Relaxed surfaces of Rb3As4Zn4Br (P4/mmm)

Miller indices refer to the conventional cell with roughly a = 3.9 Å, c = 19.4 Å. A slab's termination, or an adsorbate's site, needn't be the most stable one. Unless it was free, the lattice is the bulk crystal's, which may come from another functional.

A (001) slab (8 As, 2 Br, 6 Rb and 8 Zn atoms), relaxed in PBEsol:
24
Lattice="5.573 0 0 0 5.573 0 0 0 35.23" pbc="T T F"
Rb 0 0 8.387
As 2.786 0 10.158
As 0 2.786 10.158
Zn 1.392 1.392 11.745
Zn 4.181 1.392 11.745
Zn 1.392 4.181 11.745
Zn 4.181 4.181 11.745
As 0 0 13.338
As 2.786 2.786 13.328
Rb 2.786 0 15.553
Rb 0 2.786 15.553
Br 0 0 17.618
Br 2.786 2.786 17.612
Rb 2.786 0 19.677
Rb 0 2.786 19.677
As 0 0 21.902
As 2.786 2.786 21.892
Zn 1.395 1.395 23.485
Zn 4.178 1.395 23.485
Zn 1.395 4.178 23.485
Zn 4.178 4.178 23.485
As 2.786 0 25.072
As 0 2.786 25.072
Rb 2.786 2.786 26.843

A (001) slab (4 As, 1 Br, 3 Rb and 4 Zn atoms), relaxed in PBEsol with the first 4 atoms held:
12
Lattice="3.9407 0 0 0 3.9407 0 0 0 33.0303" pbc="T T F"
As 0 0 13.321
Rb 1.97 1.97 15.555
Br 0 0 17.615
Rb 1.97 1.97 19.675
Rb 0 0 8.498
As 1.97 1.97 10.19
Zn 1.97 0 11.773
Zn 0 1.97 11.773
As 0 0 21.893
Zn 1.97 0 23.504
Zn 0 1.97 23.504
As 1.97 1.97 25.122

A (103) slab (16 As, 4 Br, 12 Rb and 16 Zn atoms), relaxed in PBEsol with the first 17 atoms held:
48
Lattice="3.9407 0 0 0 22.6586 0 0 0 29.321" pbc="T T F"
As 0 11.908 12.404
As 1.97 15.642 12.378
Rb 1.97 8.975 12.92
Zn 1.97 13.262 13.232
Br 0 6.189 13.526
Zn 1.97 21.775 13.82
Rb 1.97 3.404 14.132
As 0 0.47 14.647
As 1.97 19.395 14.674
Zn 0 12.234 14.913
Rb 0 16.49 15.207
Zn 0 20.747 15.501
As 1.97 13.586 15.74
As 0 9.852 15.766
Rb 1.97 6.919 16.282
Zn 1.97 11.205 16.594
Br 0 4.133 16.888
Rb 0 20.013 7.751
Zn 0 16.269 8.393
As 1.97 17.578 8.718
As 1.97 22.607 8.698
As 0 13.895 9.033
Zn 0 1.242 9.271
Rb 1.97 11.098 9.587
Zn 1.97 15.29 9.889
Br 0 8.341 10.064
Rb 1.97 5.721 10.719
Zn 1.97 1.468 11.001
As 1.97 21.529 11.003
As 0 2.762 11.264
Zn 0 14.297 11.533
Rb 0 18.459 11.627
Zn 0 0.109 12.166
Zn 1.97 19.775 17.157
Rb 1.97 1.344 17.505
As 1.97 17.141 18.056
Zn 0 10.093 18.259
Zn 0 18.42 18.338
As 0 21.011 18.34
Rb 0 14.15 18.56
As 1.97 11.436 19.139
As 0 7.718 19.27
Zn 1.97 9.012 19.649
Rb 1.97 4.938 19.662
Zn 1.97 18.632 20.065
Br 0 2.269 20.344
As 0 19.915 20.653
Rb 1.97 22.533 21.245

A (104) slab (16 As, 4 Br, 12 Rb and 16 Zn atoms), relaxed in PBEsol:
48
Lattice="3.9407 0 0 0 24.9422 0 0 0 26.7919" pbc="T T F"
Zn 0 10.778 8.285
Rb 1.97 5.395 8.58
As 0 8.305 8.58
Zn 1.97 20.426 8.564
Br 0 2.589 8.652
As 1.97 12.033 8.795
Rb 0 15.038 8.8
As 1.97 17.948 8.817
Rb 1.97 24.713 8.948
As 0 21.679 9.088
Zn 1.97 9.586 9.604
Zn 0 19.219 9.851
Zn 0 8.325 11.083
Zn 1.97 17.944 11.32
Rb 1.97 2.814 11.494
As 0 5.788 11.551
Rb 0 12.397 11.771
As 1.97 15.401 11.759
Br 0 24.936 11.788
Rb 1.97 22.085 12.102
As 1.97 9.467 12.168
As 0 19.081 12.418
Zn 1.97 6.999 12.498
Zn 0 16.604 12.708
Zn 0 5.886 14.084
Zn 1.97 15.491 14.294
As 0 3.409 14.374
As 1.97 13.023 14.624
Rb 1.97 0.405 14.69
As 1.97 7.089 15.033
Rb 0 10.093 15.021
Br 0 22.496 15.004
As 0 16.702 15.241
Rb 1.97 19.676 15.298
Zn 1.97 4.546 15.472
Zn 0 14.165 15.709
Zn 0 3.271 16.941
Zn 1.97 12.904 17.188
As 0 0.811 17.704
Rb 1.97 22.719 17.844
As 1.97 4.542 17.975
Rb 0 7.452 17.992
As 1.97 10.457 17.997
Br 0 19.901 18.14
Zn 1.97 2.063 18.227
As 0 14.185 18.212
Rb 1.97 17.095 18.212
Zn 0 11.712 18.507
